Relaxed structures: YPdAu4

The amount of Pt in YPdAu4 was varied, by putting it in place of one Pd atom in cells of 48 and 24 atoms. In each cell the atoms and the lattice relaxed.

Pt substituting for Pd in YPdAu4 (R3m), 12.5% Pt, relaxed in r2SCAN:
{"group": "R3m", "cell": {"a": 10.866, "c": 26.706}, "sites": [["Au", "3a", 0, 0, 0.1279], ["Au", "3a", 0, 0, 0.6267], ["Au", "9b", 0.0003, 0.5001, 0.127], ["Au", "9b", 0.0073, 0.5036, 0.6269], ["Au", "9b", 0.0831, 0.1662, 0.2305], ["Au", "9b", 0.0831, 0.1663, 0.7273], ["Au", "9b", 0.1672, 0.0836, 0.8942], ["Au", "9b", 0.1673, 0.0837, 0.3983], ["Au", "18c", 0.0003, 0.2504, 0.0651], ["Au", "18c", 0.0004, 0.2503, 0.5653], ["Pd", "3a", 0, 0, 0.8106], ["Pd", "9b", 0.1677, 0.3354, 0.148], ["Pd", "9b", 0.1726, 0.3452, 0.6469], ["Pt", "3a", 0, 0, 0.3142], ["Y", "3a", 0, 0, 0.5017], ["Y", "3a", 0, 0, 0.9995], ["Y", "9b", 0.0004, 0.5002, 0.4997], ["Y", "9b", 0.0072, 0.5036, 0.0001]]}

Pt substituting for Pd in YPdAu4 (R3m), 12.5% Pt, relaxed in PBEsol:
{"group": "R3m", "cell": {"a": 10.771, "c": 26.444}, "sites": [["Au", "3a", 0, 0, 0.373], ["Au", "3a", 0, 0, 0.8726], ["Au", "9b", 0.0002, 0.5001, 0.873], ["Au", "9b", 0.0835, 0.1671, 0.1043], ["Au", "9b", 0.0837, 0.1673, 0.6014], ["Au", "9b", 0.1663, 0.0831, 0.271], ["Au", "9b", 0.1663, 0.0832, 0.7691], ["Au", "9b", 0.1691, 0.3383, 0.7065], ["Au", "18c", 0.0835, 0.4164, 0.6025], ["Au", "18c", 0.0836, 0.4165, 0.1024], ["Pd", "3a", 0, 0, 0.1879], ["Pd", "9b", 0.0049, 0.5025, 0.6866], ["Pd", "9b", 0.1674, 0.3348, 0.5192], ["Pt", "3a", 0, 0, 0.6855], ["Y", "3a", 0, 0, 0.0003], ["Y", "3a", 0, 0, 0.4987], ["Y", "9b", 0, 0.5, 0.5001], ["Y", "9b", 0.169, 0.338, 0.3332]]}

Pt substituting for Pd in YPdAu4 (R3m), 25% Pt, relaxed in r2SCAN:
{"group": "R3m", "cell": {"a": 10.879, "c": 13.335}, "sites": [["Au", "3a", 0, 0, 0.2545], ["Au", "9b", 0.0837, 0.1674, 0.7907], ["Au", "9b", 0.1664, 0.0832, 0.4548], ["Au", "9b", 0.1704, 0.3408, 0.587], ["Au", "18c", 0.0831, 0.4162, 0.7997], ["Pd", "9b", 0.0135, 0.5068, 0.6291], ["Pt", "3a", 0, 0, 0.6223], ["Y", "3a", 0, 0, 0.002], ["Y", "9b", 0.1703, 0.3407, 0.3326]]}

Pt substituting for Pd in YPdAu4 (R3m), 25% Pt, relaxed in PBEsol:
{"group": "R3m", "cell": {"a": 10.779, "c": 13.213}, "sites": [["Au", "3a", 0, 0, 0.2542], ["Au", "9b", 0.0837, 0.1674, 0.7912], ["Au", "9b", 0.1665, 0.0832, 0.4555], ["Au", "9b", 0.1692, 0.3385, 0.5869], ["Au", "18c", 0.0833, 0.4163, 0.7991], ["Pd", "9b", 0.0122, 0.5061, 0.6289], ["Pt", "3a", 0, 0, 0.6228], ["Y", "3a", 0, 0, 0.0018], ["Y", "9b", 0.1695, 0.339, 0.3331]]}

Pt substituting for Pd in YPdAu4 (R3m), 25% Pt, relaxed in HSE06:
{"group": "R3m", "cell": {"a": 10.88, "c": 13.372}, "sites": [["Au", "3a", 0, 0, 0.2545], ["Au", "9b", 0.0837, 0.1674, 0.7915], ["Au", "9b", 0.1665, 0.0832, 0.4561], ["Au", "9b", 0.1688, 0.3376, 0.5859], ["Au", "18c", 0.0835, 0.4164, 0.7992], ["Pd", "9b", 0.012, 0.506, 0.6292], ["Pt", "3a", 0, 0, 0.6234], ["Y", "3a", 0, 0, 0.0011], ["Y", "9b", 0.1702, 0.3403, 0.3327]]}
